Relaxed point defects in Mg3BN3 (P63/mmc)

Each is one defect in a periodic cell, named by the atoms that it adds and removes. Nearby atoms may have rearranged, and its site needn't be the most stable one. Unless it was free, the lattice is the bulk crystal's, which may come from another functional.

One interstitial Cu atom (B18CuMg54N54, charge +2, atomic moments summing to 0.8 μB), relaxed in r2SCAN:
127
Lattice="10.6048 0 0 5.3024 9.184 0 0 0 16.0057" pbc="T T T"
B 3.543 6.138 0.021
B 7.066 0.008 0.103
B 8.837 3.069 0.05
B 12.37 3.108 0.139
B 7.066 6.138 0.129
N 10.598 0.001 1.207
N 5.285 3.056 1.236
N 10.581 6.152 1.189
N 8.845 9.177 1.301
N 7.065 0.008 1.446
N 8.843 3.066 1.397
N 14.151 6.146 1.365
N 12.371 3.127 1.484
N 7.067 6.147 1.474
Mg 3.592 2.01 1.909
Mg 10.584 1.977 1.901
Mg 7.021 2.096 1.942
Mg 5.278 5.046 1.944
Mg 8.905 5.134 1.946
Mg 12.318 5.275 1.913
Mg 10.576 8.11 1.94
Mg 7.049 8.241 1.913
Mg 14.189 8.181 1.937
Mg 12.384 3.307 3.719
Mg 7.063 0.013 3.807
Mg 7.067 6.123 3.828
Cu 1.738 1.011 3.932
Mg 8.829 3.076 3.918
Mg 3.543 6.119 3.916
N 3.457 2.008 3.991
N 7.068 2.042 3.989
N 10.665 2.022 3.986
N 5.3 5.105 3.99
N 8.831 5.11 3.991
N 12.366 5.21 3.986
N 10.69 8.112 4.004
N 14.047 8.118 4
N 7.068 8.241 4.007
Mg 5.301 3.064 4.174
Mg 10.585 6.113 4.183
Mg 9.043 9.084 4.164
Mg 15.681 9.079 4.293
Mg 7.115 1.979 6.035
Mg 8.761 5.081 6.036
Mg 12.414 5.072 6.044
Mg 5.304 5.168 6.036
Mg 3.445 2.065 6.074
Mg 10.629 2.126 6.072
Mg 7.084 8.11 6.085
Mg 13.976 8.085 6.073
Mg 10.716 8.164 6.076
N 5.282 3.051 6.497
N 10.6 6.098 6.542
N 15.847 9.163 6.495
N 8.867 9.166 6.564
N 8.835 3.052 6.665
N 3.521 6.098 6.709
N 7.055 6.127 6.737
N 7.064 0.004 6.797
N 12.36 3.074 6.767
B 5.291 3.057 7.841
B 15.867 9.175 7.84
B 10.597 6.108 7.884
B 8.857 9.176 7.913
B 8.833 3.059 8.01
B 7.064 0.009 8.139
B 12.364 3.073 8.111
B 3.527 6.109 8.051
B 7.06 6.125 8.082
N 3.532 0.006 9.25
N 10.6 0.005 9.175
N 5.298 3.062 9.179
N 10.598 6.129 9.22
N 8.831 3.066 9.349
N 12.369 3.066 9.447
N 7.066 6.127 9.42
N 14.135 6.126 9.388
N 7.063 0.009 9.474
Mg 1.742 0.955 9.947
Mg 7.019 4.03 9.95
Mg 8.895 7.162 9.949
Mg 8.904 1.018 9.96
Mg 5.246 1.08 9.956
Mg 3.603 4.067 9.958
Mg 10.569 4.149 9.96
Mg 12.32 7.094 9.966
Mg 5.278 7.212 9.952
Mg 7.059 0.008 11.83
Mg 12.362 3.063 11.821
Mg 7.063 6.122 11.829
Mg 8.828 3.066 11.949
Mg 14.135 6.123 11.934
N 1.762 1.024 11.992
N 5.292 1.03 11.995
N 8.836 1.027 11.998
N 3.529 4.079 11.998
N 7.063 4.086 11.998
N 10.599 4.083 12
N 8.827 7.148 11.988
N 12.368 7.149 11.998
N 5.303 7.15 11.991
Mg 3.527 0.002 12.056
Mg 10.598 0.004 12.184
Mg 5.295 3.066 12.179
Mg 10.596 6.126 12.174
Mg 5.341 0.971 14.036
Mg 8.764 1.046 14.039
Mg 1.79 1.098 14.038
Mg 10.619 4.019 14.039
Mg 3.461 4.106 14.038
Mg 7.11 4.138 14.045
Mg 5.321 7.075 14.032
Mg 8.757 7.139 14.03
Mg 12.418 7.201 14.029
N 10.6 0.006 14.532
N 10.598 6.128 14.518
N 3.529 0.005 14.625
N 5.299 3.069 14.559
N 8.832 3.07 14.719
N 14.138 6.131 14.69
N 7.07 0.006 14.772
N 12.367 3.076 14.809
N 7.065 6.126 14.797
B 10.597 0.001 15.869
B 5.291 3.063 15.897
B 10.588 6.141 15.853
B 8.841 9.18 15.963
